Relaxed structures from a DFT study of the gas-phase reaction HfCl4 + Si(OCH3)(OSiH3)3 → Hf(OSi(OSiH3)3)Cl3 + CH3Cl; second reactant: a molecular model of a methoxy group, surface modeled: silica

They can include metastable forms and fragments. Learned potentials proposed many of the starting structures.

A free molecule (3 Cl, 9 H, 1 Hf, 4 O and 4 Si atoms, singlet), relaxed in ωB97X-D3(BJ):
21
pbc="F F F"
Hf 1.098 0.508 2.461
Cl 0.927 2.735 3.121
Cl 0.789 -0.767 4.396
Cl 3.18 0.231 1.427
O -0.271 0.215 1.156
Si -0.538 -0.321 -0.365
O 0.26 -1.723 -0.53
Si 1.138 -2.694 0.454
H 0.469 -4.007 0.6
H 1.215 -2.061 1.805
H 2.509 -2.853 -0.076
O -2.11 -0.55 -0.621
Si -3.3 0.224 -1.459
H -3.127 -0.009 -2.914
H -3.247 1.682 -1.182
H -4.598 -0.329 -1.008
O 0.022 0.772 -1.419
Si 1.151 1.969 -1.457
H 0.659 3.042 -2.351
H 2.439 1.431 -1.956
H 1.336 2.504 -0.083
